Relaxed structures from a DFT study of interstitial O in amorphous In-Ga-Zn oxide (In:Ga:Zn = 2:1:1)

They can include metastable forms and reference structures, such as a clean host or a free molecule. Learned potentials proposed many of the starting structures, and made any amorphous part.

A periodic cell (Ga18In36O100Zn18), relaxed in r2SCAN:
172
Lattice="13.0015 0 0 0 13.0015 0 0 0 13.0015" pbc="T T T"
O 3.205 1.665 0.041
O 0.475 0.522 0.084
O 12.111 6.337 0.068
Zn 7.234 2.821 0.168
In 2.837 3.669 0.166
O 0.785 4.167 0.2
O 7.784 6.276 0.443
Ga 2.146 12.658 0.424
In 9.531 12.675 0.427
In 1.16 6.421 0.536
O 11.239 11.438 0.531
O 6.625 0.935 0.588
Ga 7.747 8.125 0.718
O 9.527 8.731 0.651
O 5.649 3.954 0.831
In 3.844 8.627 0.774
O 4.427 10.637 0.787
Ga 9.211 5.223 0.927
O 3.213 5.594 0.879
O 5.457 7.388 1.049
Zn 4.737 1.3 1.138
O 1.843 8.354 1.068
O 11.376 3.557 1.223
O 1.082 11.297 1.383
Ga 9.99 2.435 1.465
O 8.484 3.612 1.664
O 12.088 8.691 1.681
In 12.481 12.711 1.843
Ga 0.754 9.538 1.901
O 3.245 13 1.902
O 8.873 11.489 2.041
O 10.551 0.763 2.081
In 10.418 9.973 2.091
In 0.219 3.5 2.187
O 2.432 3.272 2.272
O 10.027 5.968 2.389
O 7.285 8.804 2.427
Zn 6.912 0.68 2.609
O 1.109 5.77 2.612
Zn 7.253 10.678 2.725
O 5.483 2.029 2.834
Ga 2.882 5.055 2.768
In 4.154 11.297 2.781
O 0.367 1.399 2.923
In 6.16 4.024 2.886
Zn 11.3 7.334 2.925
Zn 2.422 1.459 2.999
O 4.114 9.043 3.095
In 5.648 7.544 3.162
O 6.05 12.017 3.276
O 4.601 5.568 3.428
O 11.563 11.372 3.404
O 7.306 5.627 3.651
O 0.887 9.454 3.747
Ga 9.108 5.269 3.807
O 10.037 8.703 3.803
O 8.308 1.06 3.867
In 9.693 12.438 3.86
O 12.693 4.17 4.19
O 9.874 3.682 4.34
O 3.296 1.062 4.6
Zn 8.285 9.081 4.623
Zn 5.084 1.671 4.749
O 2.416 4.546 4.697
In 0.911 6.173 4.695
O 11.917 6.73 4.737
Ga 12.819 10.608 4.728
O 8.26 11.062 4.692
O 3.422 11.266 4.72
In 2.757 9.293 4.872
O 0.726 12.206 4.887
In 12.717 1.031 4.962
Ga 9.329 2.076 5.045
O 5.927 3.522 5.053
O 6.577 7.976 5.061
O 10.695 0.798 5.155
O 2.578 7.262 5.201
O 12.763 3.193 5.291
Zn 11.169 4.815 5.42
In 4.339 4.85 5.491
O 9.4 6.144 5.494
Zn 6.717 11.916 5.468
Ga 2.481 12.699 5.522
Zn 7.383 6.291 5.603
In 10.659 8.062 5.84
O 5.899 0.495 6.043
O 11.767 9.866 6.05
O 1.323 1.302 6.293
In 1.565 3.471 6.455
O 1.473 10.003 6.534
O 8.787 8.754 6.563
O 8.648 2.349 6.699
Zn 6.968 3.32 6.676
O 3.938 8.988 6.728
O 3.668 3.279 6.77
O 0.999 5.729 6.829
In 5.957 8.762 6.917
O 4.776 6.169 7.035
O 7.392 5.23 7.22
O 6.719 10.692 7.184
In 2.849 7.033 7.286
O 11.223 4.639 7.352
O 3.046 12.514 7.392
In 4.953 0.664 7.847
In 8.942 10.367 7.8
In 9.348 5.55 7.922
O 10.706 7.211 7.945
In 12.89 10.303 7.864
In 2.993 10.438 7.975
O 12.631 12.456 8.03
O 9.442 12.322 8.058
In 1.311 0.738 8.304
In 8.271 1.054 8.331
O 6.403 2.314 8.252
O 0.502 2.824 8.289
In 12.613 6.073 8.321
Ga 3.82 3.551 8.564
O 2.552 4.893 8.765
In 6.091 5.98 8.826
O 6.159 8.025 8.846
O 10.939 10.159 8.804
O 3.457 1.727 8.924
In 11.48 3.2 8.929
Ga 11.058 12.65 8.962
O 6.487 12.782 9.023
O 10.433 1.422 9.078
O 12.92 8.018 9.076
Ga 6.296 10.961 9.142
O 2.961 7.693 9.246
O 4.585 10.354 9.293
Ga 11.115 8.423 9.401
O 1.419 10.407 9.371
O 9.58 4.069 9.479
O 5.225 4.237 9.504
O 7.872 10.03 9.626
O 8.061 6.244 9.745
Zn 1.237 3.702 9.902
O 12.562 4.795 10.03
Ga 6.412 2.876 10.114
Zn 4.651 8.478 10.117
O 1.257 1.191 10.369
O 7.978 1.706 10.359
Zn 8.042 8.11 10.355
In 3.124 5.858 10.544
In 1.431 8.698 10.59
O 10.063 7.973 10.785
O 11.651 12.608 10.802
Ga 8.685 4.894 10.857
In 3.297 1.337 11.008
Zn 9.813 1.905 11.002
O 5.046 6.523 10.998
O 5.357 1.7 11.088
O 2.804 3.713 11.075
O 11.73 2.488 11.251
O 5.916 11.357 11.316
Ga 12.79 0.97 11.436
In 6.808 0.246 11.472
O 7.155 4.042 11.497
O 1.629 6.829 11.535
O 12.635 9.306 11.648
O 3.551 9.195 11.652
Zn 7.71 10.417 11.672
Zn 12.031 11.041 11.789
O 8.541 12.078 11.773
O 3.018 12.287 11.822
Ga 4.247 10.914 11.927
O 7.175 8.677 12.053
In 11.95 4.421 12.196
O 9.868 4.891 12.242
In 11.196 8.076 12.578
In 5.803 5.734 12.778
O 9.276 1.718 12.877

A periodic cell (Ga18In36O100Zn18), relaxed in HSE06:
172
Lattice="13.0015 0 0 0 13.0015 0 0 0 13.0015" pbc="T T T"
O 3.22 1.689 0.03
O 12.135 6.345 0.045
O 0.477 0.511 0.075
Zn 7.214 2.856 0.183
In 2.791 3.664 0.161
O 0.768 4.181 0.207
Ga 2.139 12.642 0.425
In 9.559 12.645 0.414
O 7.762 6.281 0.48
In 1.168 6.423 0.544
O 11.257 11.425 0.525
O 6.622 0.971 0.584
Ga 7.795 8.128 0.74
O 9.572 8.701 0.672
In 3.828 8.656 0.764
O 4.389 10.654 0.796
O 5.68 4.002 0.866
Ga 9.192 5.216 0.927
O 3.207 5.562 0.879
Zn 4.731 1.314 1.145
O 5.395 7.402 1.087
O 1.85 8.35 1.085
O 11.394 3.539 1.208
Ga 10.013 2.412 1.416
O 1.074 11.296 1.377
O 8.521 3.583 1.625
O 12.103 8.688 1.692
In 12.48 12.71 1.834
O 3.236 0.006 1.894
Ga 0.76 9.538 1.907
O 8.905 11.469 2.027
O 10.56 0.749 2.064
In 10.445 9.966 2.096
In 0.213 3.505 2.189
O 2.406 3.275 2.273
O 10.026 5.942 2.388
O 7.277 8.808 2.421
Zn 6.905 0.699 2.612
O 1.118 5.783 2.618
Zn 7.274 10.693 2.72
O 5.475 2.045 2.842
Ga 2.878 5.053 2.765
In 4.148 11.313 2.789
O 0.346 1.399 2.911
In 6.118 4.042 2.919
Zn 11.285 7.325 2.927
Zn 2.397 1.454 2.994
O 4.108 9.072 3.126
In 5.627 7.59 3.174
O 6.043 12.022 3.238
O 4.59 5.589 3.445
O 11.566 11.375 3.395
O 7.32 5.581 3.669
O 0.902 9.487 3.746
O 8.324 1.051 3.849
Ga 9.117 5.245 3.808
O 10.048 8.707 3.802
In 9.7 12.44 3.833
O 12.685 4.16 4.19
O 9.871 3.671 4.374
O 3.253 1.078 4.61
Zn 8.305 9.1 4.648
O 2.415 4.561 4.693
In 0.914 6.164 4.699
O 11.931 6.73 4.742
Ga 12.827 10.627 4.723
O 8.25 11.078 4.657
O 3.411 11.283 4.715
Zn 5.049 1.668 4.751
In 12.712 1.042 4.947
In 2.745 9.315 4.888
O 0.716 12.23 4.879
Ga 9.331 2.055 5.042
O 10.701 0.785 5.137
O 5.89 3.523 5.072
O 6.581 7.977 5.071
O 12.785 3.196 5.254
O 2.516 7.3 5.254
Zn 11.167 4.82 5.429
In 4.319 4.849 5.499
O 9.417 6.147 5.478
Zn 6.713 11.912 5.473
Ga 2.465 12.701 5.529
Zn 7.407 6.291 5.592
In 10.684 8.064 5.832
O 5.852 0.474 6.036
O 11.798 9.855 6.038
O 1.285 1.313 6.306
In 1.549 3.467 6.455
O 1.477 10.084 6.527
O 8.845 8.777 6.558
O 8.614 2.287 6.683
Zn 6.969 3.315 6.678
O 3.915 8.998 6.735
O 3.63 3.306 6.785
O 0.995 5.688 6.832
In 5.918 8.751 6.911
O 4.768 6.167 7.023
O 7.415 5.231 7.22
O 6.736 10.652 7.162
In 2.85 7.017 7.304
O 11.218 4.621 7.359
O 3.032 12.535 7.401
In 4.945 0.675 7.85
In 8.962 10.348 7.832
In 12.89 10.33 7.848
In 9.358 5.545 7.935
O 10.716 7.187 7.938
In 2.986 10.459 7.975
O 9.443 12.303 8.101
O 12.635 12.461 8.052
O 6.396 2.304 8.25
In 1.306 0.755 8.303
In 8.256 1.029 8.329
O 0.506 2.835 8.306
In 12.611 6.047 8.307
Ga 3.816 3.565 8.575
O 2.571 4.923 8.788
In 6.107 5.972 8.814
O 6.129 8.001 8.82
O 10.959 10.12 8.783
O 3.466 1.743 8.931
In 11.489 3.205 8.947
Ga 11.063 12.675 8.965
O 6.482 12.765 8.97
O 10.438 1.435 9.062
O 12.929 7.964 9.081
Ga 6.3 10.954 9.094
O 2.958 7.684 9.249
O 4.595 10.353 9.259
Ga 11.139 8.395 9.388
O 1.412 10.367 9.352
O 9.592 4.077 9.484
O 5.245 4.24 9.485
O 7.852 10.008 9.619
O 8.062 6.238 9.751
Zn 1.239 3.742 9.896
O 12.556 4.806 10.03
Ga 6.412 2.859 10.107
Zn 4.64 8.483 10.101
O 7.973 1.672 10.341
O 1.27 1.155 10.364
Zn 8.082 8.093 10.399
In 3.14 5.865 10.565
In 1.418 8.672 10.568
O 10.092 7.977 10.784
O 11.652 12.617 10.8
Ga 8.682 4.88 10.858
In 3.297 1.342 11.007
Zn 9.819 1.879 10.98
O 5.046 6.507 11.033
O 5.357 1.675 11.064
O 2.796 3.723 11.078
O 11.752 2.498 11.237
O 5.896 11.388 11.315
Ga 12.8 0.976 11.429
In 6.814 0.256 11.502
O 7.172 4.006 11.483
O 1.668 6.847 11.56
O 12.643 9.303 11.636
O 3.571 9.212 11.65
Zn 7.655 10.422 11.651
Zn 12.05 11.044 11.783
O 8.513 12.066 11.802
O 3.018 12.3 11.829
Ga 4.241 10.93 11.934
O 7.209 8.668 12.083
In 11.941 4.427 12.2
O 9.865 4.92 12.243
In 11.221 8.075 12.571
O 9.333 1.663 12.846
In 5.771 5.777 12.831

A periodic cell (Ga18In36O100Zn18, charge -1, net moment 1 μB), relaxed in r2SCAN:
172
Lattice="13.0015 0 0 0 13.0015 0 0 0 13.0015" pbc="T T T"
O 3.364 1.763 0.04
Zn 7.174 2.934 0.133
O 12.079 6.335 0.076
In 2.844 3.692 0.247
O 0.764 4.145 0.307
O 7.808 6.269 0.445
Ga 2.278 12.251 0.373
O 6.708 1.07 0.523
In 1.12 6.37 0.565
O 3.807 10.811 0.573
O 11.222 11.408 0.611
In 9.489 12.611 0.595
Ga 7.852 8.108 0.708
In 3.755 8.709 0.678
O 9.589 8.784 0.659
O 5.645 4.071 0.815
Ga 9.215 5.18 0.939
O 3.124 5.622 0.983
O 5.324 7.433 0.998
Zn 4.803 1.225 1.145
O 1.825 8.257 1.17
O 11.383 3.592 1.376
Ga 10.037 2.4 1.503
O 1.079 11.181 1.488
O 8.499 3.559 1.614
O 3.195 0.02 1.828
O 12.094 8.639 1.759
In 12.551 12.667 1.837
Ga 0.763 9.448 2.008
O 10.605 0.733 2.179
In 10.466 9.965 2.174
O 8.89 11.429 2.314
O 2.42 3.305 2.36
In 0.211 3.573 2.405
O 10.017 5.98 2.388
O 7.282 8.728 2.351
O 6.039 12.112 2.538
Zn 7.024 0.768 2.567
O 0.951 5.711 2.703
Zn 7.108 10.593 2.65
In 4.144 11.358 2.697
O 0.393 1.376 2.822
O 5.536 2.047 2.824
Ga 2.865 5.083 2.82
Zn 2.431 1.444 2.895
In 6.168 4.047 2.87
Zn 11.332 7.266 2.918
O 4.124 9.18 2.987
In 5.6 7.598 3.111
O 4.63 5.568 3.402
O 11.626 11.349 3.464
O 7.402 5.535 3.636
O 8.371 1.115 3.88
Ga 9.196 5.29 3.872
O 10.029 8.715 3.881
O 0.904 9.371 3.854
In 9.834 12.528 3.958
O 10.003 3.708 4.341
O 3.311 1.108 4.529
Zn 5.095 1.695 4.741
O 12.931 3.446 4.704
O 2.431 4.77 4.704
In 0.967 6.444 4.701
O 11.896 6.57 4.712
Zn 8.503 9.509 4.745
O 6.738 10.267 4.67
O 3.462 11.373 4.667
Ga 12.89 10.623 4.812
In 12.774 1.211 4.862
In 2.858 9.421 4.888
O 0.722 12.279 4.887
Ga 9.364 2.141 5.073
O 5.922 3.532 5.067
O 6.079 7.56 5.149
O 10.788 0.94 5.229
O 2.7 7.399 5.173
Zn 11.486 4.585 5.362
In 4.391 4.939 5.481
O 8.76 11.437 5.452
Ga 2.483 12.778 5.483
Zn 7.344 6.243 5.554
O 9.35 6.173 5.551
Zn 6.822 11.905 5.723
In 10.623 7.984 5.864
O 5.885 0.484 6.051
O 11.81 9.765 6.068
O 1.34 1.407 6.208
In 1.502 3.567 6.28
O 1.479 10.115 6.51
O 8.691 8.759 6.587
O 8.681 2.408 6.724
O 3.594 3.326 6.674
Zn 6.964 3.333 6.682
In 6.067 8.87 6.748
O 1.023 5.896 6.795
O 3.986 9.119 6.793
O 7.359 5.227 7.228
O 4.611 6.006 7.22
O 11.293 4.63 7.291
In 2.882 7.149 7.267
O 6.71 10.74 7.393
O 3.039 12.59 7.366
In 9.362 5.517 7.795
In 8.942 10.429 7.807
In 4.984 0.694 7.903
O 10.716 7.182 7.926
In 12.888 10.322 7.878
In 2.993 10.537 7.999
O 0.458 2.892 8.15
O 12.681 12.49 8.063
In 1.328 0.861 8.238
O 9.46 12.355 8.234
O 6.458 2.308 8.258
In 12.669 6.046 8.346
In 8.326 1.112 8.39
Ga 3.785 3.641 8.45
O 6.083 8.093 8.732
O 2.425 4.841 8.808
In 6.089 6.028 8.829
O 10.935 10.126 8.771
O 3.455 1.799 8.893
In 11.485 3.239 8.925
Ga 11.115 12.701 9.007
O 10.479 1.467 9.127
O 12.903 7.99 9.125
O 6.502 12.805 9.108
O 2.91 7.686 9.244
Ga 6.313 10.969 9.27
O 9.59 4.136 9.408
O 5.202 4.238 9.45
Ga 11.093 8.394 9.366
O 1.415 10.384 9.367
O 4.505 10.527 9.479
O 8.054 6.292 9.739
O 7.911 10.031 9.698
Zn 1.221 3.606 9.916
Zn 4.624 8.439 10.024
Ga 6.403 2.912 10.103
O 12.562 4.769 10.052
O 1.233 1.417 10.323
O 8.03 1.754 10.413
Zn 8.092 8.13 10.361
In 3.091 5.827 10.533
In 1.414 8.672 10.597
Ga 8.713 4.925 10.816
O 10.106 7.967 10.802
O 11.703 12.618 10.816
O 5.029 6.533 10.937
In 3.301 1.45 11.019
O 5.379 1.695 11.024
Zn 9.88 1.836 11.077
O 2.786 3.762 11.157
O 11.774 2.47 11.341
O 5.945 11.348 11.416
In 6.84 0.269 11.489
Ga 12.861 0.965 11.462
O 7.153 4.104 11.452
Ga 4.148 10.927 11.548
O 1.636 6.823 11.576
O 3.515 9.149 11.555
O 2.976 12.358 11.608
O 12.715 9.363 11.748
Zn 7.724 10.4 11.742
Zn 12.116 11.112 11.893
O 8.534 12.058 11.908
O 7.213 8.639 12.069
O 9.864 4.821 12.241
In 11.961 4.383 12.269
In 11.246 8.115 12.58
In 5.824 5.828 12.736
O 9.454 1.602 12.933
O 0.561 0.212 12.981

A periodic cell (Ga18In36O100Zn18, charge -1, net moment 1 μB), relaxed in r2SCAN:
172
Lattice="13.0015 0 0 0 13.0015 0 0 0 13.0015" pbc="T T T"
O 3.388 1.784 0.053
Zn 7.158 2.95 0.129
O 12.07 6.344 0.069
In 2.866 3.71 0.254
O 0.775 4.157 0.309
Ga 2.259 12.227 0.382
O 6.726 1.093 0.51
O 7.806 6.275 0.469
In 1.107 6.374 0.57
O 3.771 10.795 0.579
O 11.225 11.394 0.628
In 9.506 12.61 0.595
Ga 7.845 8.118 0.709
In 3.73 8.696 0.662
O 9.581 8.787 0.666
O 5.631 4.092 0.815
Ga 9.212 5.172 0.936
O 3.12 5.643 1.001
O 5.33 7.452 0.974
Zn 4.815 1.166 1.145
O 1.81 8.254 1.182
O 11.391 3.591 1.374
Ga 10.047 2.393 1.506
O 1.06 11.177 1.506
O 8.5 3.547 1.603
O 3.178 0.012 1.825
O 12.077 8.633 1.775
In 12.535 12.669 1.849
Ga 0.743 9.443 2.016
O 10.605 0.732 2.199
In 10.443 9.951 2.203
O 8.907 11.449 2.313
O 2.424 3.318 2.365
In 0.213 3.573 2.41
O 10.007 5.954 2.394
O 7.278 8.743 2.374
O 5.999 12.141 2.379
Zn 7.037 0.772 2.552
Zn 7.125 10.664 2.619
O 0.942 5.717 2.716
In 4.139 11.348 2.69
O 0.395 1.376 2.825
O 5.534 2.038 2.818
Ga 2.848 5.1 2.832
Zn 2.431 1.448 2.882
In 6.147 4.037 2.866
Zn 11.306 7.254 2.929
O 4.115 9.168 2.995
In 5.556 7.59 3.081
O 4.625 5.596 3.427
O 11.61 11.332 3.478
O 7.386 5.505 3.651
O 8.361 1.093 3.885
Ga 9.187 5.271 3.881
O 9.966 8.639 3.854
O 0.9 9.364 3.862
In 9.811 12.485 4.006
O 9.999 3.693 4.344
O 3.29 1.118 4.529
Zn 8.153 8.927 4.538
O 6.973 10.47 4.58
Zn 5.086 1.672 4.726
O 12.923 3.444 4.709
O 2.415 4.765 4.711
In 0.952 6.467 4.71
O 11.883 6.575 4.729
O 3.461 11.375 4.659
Ga 12.876 10.621 4.8
In 12.773 1.205 4.863
In 2.854 9.425 4.894
O 0.72 12.268 4.903
O 6.43 7.769 5.026
Ga 9.366 2.12 5.07
O 5.906 3.522 5.066
O 10.793 0.931 5.23
O 2.706 7.396 5.163
Zn 11.479 4.594 5.357
In 4.359 4.888 5.495
Ga 2.483 12.778 5.486
Zn 7.282 6.148 5.565
O 9.328 6.161 5.551
O 8.809 11.614 5.662
Zn 6.853 11.96 5.759
In 10.577 8.026 5.852
O 5.865 0.514 6.067
O 11.821 9.758 6.061
O 1.328 1.404 6.223
In 1.479 3.565 6.289
O 1.506 10.077 6.534
O 8.643 8.747 6.559
O 8.678 2.393 6.72
O 3.573 3.335 6.711
Zn 6.95 3.287 6.676
O 1.028 5.908 6.802
In 6.096 8.832 6.81
O 4.025 9.105 6.775
O 4.729 6.14 7.089
O 7.354 5.188 7.234
O 11.302 4.631 7.289
In 2.898 7.138 7.26
O 6.671 10.739 7.382
O 3.037 12.58 7.368
In 8.94 10.469 7.692
In 9.364 5.517 7.778
In 4.984 0.678 7.921
O 10.705 7.192 7.913
In 12.898 10.314 7.877
In 3.015 10.521 8.002
O 12.678 12.482 8.077
O 0.48 2.903 8.171
In 1.322 0.849 8.251
O 6.459 2.298 8.27
In 12.652 6.072 8.335
O 9.437 12.349 8.332
In 8.338 1.116 8.4
Ga 3.765 3.6 8.496
O 10.928 10.136 8.725
O 2.465 4.878 8.795
In 6.094 6.013 8.828
O 6.103 8.079 8.779
O 3.45 1.774 8.911
In 11.496 3.249 8.932
Ga 11.115 12.689 9.031
O 10.5 1.473 9.13
O 12.887 8.013 9.123
O 6.503 12.801 9.122
O 2.92 7.696 9.233
Ga 11.067 8.416 9.346
Ga 6.33 10.966 9.26
O 9.594 4.14 9.397
O 5.203 4.237 9.435
O 1.427 10.392 9.368
O 4.519 10.522 9.486
O 8.059 6.29 9.728
O 7.923 10.034 9.666
Zn 1.222 3.633 9.921
O 12.569 4.793 10.046
Zn 4.628 8.44 10.041
Ga 6.408 2.911 10.106
O 1.239 1.412 10.333
Zn 8.082 8.143 10.326
O 8.035 1.768 10.422
In 3.087 5.845 10.54
In 1.404 8.681 10.591
Ga 8.719 4.926 10.806
O 10.101 7.987 10.796
O 11.705 12.622 10.836
O 5.03 6.53 10.934
In 3.299 1.438 11.041
O 5.379 1.697 11.022
Zn 9.894 1.833 11.073
O 2.785 3.774 11.152
O 11.792 2.487 11.333
O 7.147 4.122 11.449
O 5.947 11.349 11.439
In 6.847 0.268 11.489
Ga 12.864 0.971 11.47
O 1.641 6.842 11.585
O 3.512 9.151 11.552
Ga 4.153 10.929 11.553
O 2.975 12.356 11.622
Zn 7.738 10.399 11.715
O 12.725 9.371 11.767
Zn 12.134 11.123 11.92
O 8.54 12.058 11.912
O 7.22 8.637 12.061
O 9.861 4.825 12.237
In 11.962 4.389 12.274
In 11.238 8.13 12.576
In 5.846 5.837 12.721
O 9.499 1.592 12.927
O 0.554 0.201 12.986

A periodic cell (Ga18In36O100Zn18, charge -1, net moment 1 μB), relaxed in HSE06:
172
Lattice="13.0015 0 0 0 13.0015 0 0 0 13.0015" pbc="T T T"
O 3.409 1.795 0.033
O 12.097 6.349 0.046
Zn 7.163 2.973 0.145
In 2.808 3.685 0.241
O 0.758 4.166 0.304
Ga 2.261 12.235 0.385
O 6.715 1.116 0.507
O 7.786 6.284 0.485
In 1.118 6.373 0.574
O 3.776 10.803 0.588
O 11.241 11.389 0.62
In 9.538 12.598 0.584
Ga 7.879 8.124 0.719
In 3.71 8.725 0.653
O 9.618 8.759 0.68
O 5.679 4.127 0.851
Ga 9.192 5.177 0.939
O 3.122 5.599 0.982
O 5.27 7.471 1.006
Zn 4.811 1.182 1.158
O 1.819 8.246 1.202
O 11.413 3.578 1.369
Ga 10.069 2.384 1.478
O 1.049 11.178 1.47
O 8.537 3.536 1.584
O 3.177 0.016 1.825
O 12.091 8.634 1.781
In 12.54 12.673 1.839
Ga 0.749 9.45 2.011
O 10.619 0.727 2.177
In 10.466 9.949 2.2
O 8.94 11.444 2.29
O 2.411 3.31 2.355
In 0.217 3.575 2.409
O 10.007 5.936 2.397
O 7.265 8.751 2.353
O 5.99 12.139 2.368
Zn 7.023 0.774 2.556
Zn 7.152 10.68 2.602
O 0.961 5.706 2.71
In 4.141 11.357 2.699
O 0.381 1.381 2.821
O 5.533 2.053 2.833
Ga 2.859 5.088 2.816
Zn 2.413 1.439 2.894
In 6.121 4.053 2.899
Zn 11.287 7.26 2.934
O 4.106 9.19 3.035
In 5.551 7.643 3.093
O 4.623 5.625 3.438
O 11.614 11.342 3.465
O 7.4 5.467 3.679
O 0.919 9.42 3.846
O 8.38 1.082 3.861
Ga 9.198 5.252 3.886
O 9.984 8.647 3.851
In 9.815 12.482 3.985
O 9.996 3.681 4.372
O 3.257 1.127 4.549
Zn 8.19 8.97 4.599
O 7.052 10.518 4.557
Zn 5.058 1.677 4.736
O 12.932 3.457 4.701
O 2.43 4.763 4.697
In 0.954 6.409 4.715
O 11.901 6.575 4.73
O 3.454 11.381 4.657
Ga 12.886 10.648 4.79
In 12.77 1.222 4.852
In 2.827 9.438 4.907
O 0.712 12.301 4.889
O 6.441 7.798 5.041
Ga 9.366 2.097 5.065
O 5.875 3.53 5.087
O 10.801 0.922 5.202
O 2.623 7.424 5.23
Zn 11.476 4.586 5.369
In 4.349 4.898 5.5
O 9.353 6.158 5.547
Ga 2.471 12.77 5.492
Zn 7.318 6.177 5.562
O 8.813 11.606 5.641
In 10.616 8.026 5.846
Zn 6.822 11.951 5.789
O 11.851 9.755 6.043
O 5.827 0.507 6.071
O 1.292 1.426 6.234
In 1.472 3.564 6.292
O 1.497 10.177 6.514
O 8.727 8.749 6.563
O 8.648 2.333 6.704
Zn 6.958 3.296 6.682
O 3.546 3.375 6.728
O 1.018 5.833 6.804
In 6.013 8.793 6.829
O 3.973 9.111 6.788
O 4.733 6.162 7.071
O 7.375 5.202 7.236
O 11.293 4.607 7.3
In 2.88 7.099 7.289
O 6.674 10.673 7.36
O 3.017 12.601 7.379
In 8.942 10.451 7.705
In 9.378 5.519 7.78
In 4.974 0.701 7.922
O 10.727 7.167 7.906
In 12.89 10.354 7.851
In 2.994 10.544 8.001
O 12.675 12.497 8.089
In 1.31 0.867 8.248
O 0.478 2.91 8.193
O 6.459 2.297 8.271
In 12.647 6.037 8.331
O 9.442 12.332 8.332
In 8.316 1.083 8.392
Ga 3.761 3.616 8.51
O 10.946 10.106 8.703
O 2.486 4.91 8.818
In 6.109 6.002 8.831
O 6.069 8.05 8.775
O 3.452 1.792 8.911
In 11.493 3.246 8.949
Ga 11.111 12.704 9.029
O 6.498 12.782 9.048
O 10.493 1.476 9.118
O 12.898 7.95 9.132
O 2.913 7.682 9.241
Ga 6.318 10.959 9.23
Ga 11.095 8.395 9.33
O 1.407 10.353 9.341
O 5.219 4.238 9.424
O 9.603 4.154 9.4
O 4.511 10.518 9.466
O 8.053 6.288 9.743
O 7.901 10.021 9.656
Zn 1.221 3.646 9.92
O 12.562 4.788 10.048
Zn 4.609 8.433 10.043
Ga 6.41 2.892 10.101
O 1.248 1.384 10.33
O 8.029 1.72 10.404
Zn 8.119 8.134 10.364
In 3.094 5.844 10.57
In 1.389 8.66 10.572
Ga 8.714 4.917 10.807
O 10.127 7.998 10.786
O 11.706 12.626 10.83
In 3.299 1.431 11.033
O 5.375 1.657 10.981
O 5.023 6.51 10.976
Zn 9.89 1.809 11.058
O 2.774 3.77 11.148
O 11.797 2.491 11.326
O 7.166 4.079 11.432
O 5.933 11.374 11.407
In 6.848 0.274 11.518
Ga 12.866 0.973 11.464
Ga 4.15 10.938 11.545
O 1.674 6.86 11.608
O 3.513 9.171 11.552
O 2.975 12.357 11.628
O 12.722 9.362 11.746
Zn 7.706 10.41 11.687
Zn 12.141 11.119 11.912
O 8.513 12.057 11.946
O 7.244 8.643 12.081
O 9.858 4.858 12.241
In 11.948 4.391 12.281
In 11.255 8.121 12.565
In 5.808 5.873 12.781
O 9.525 1.567 12.913
O 0.557 0.221 12.987
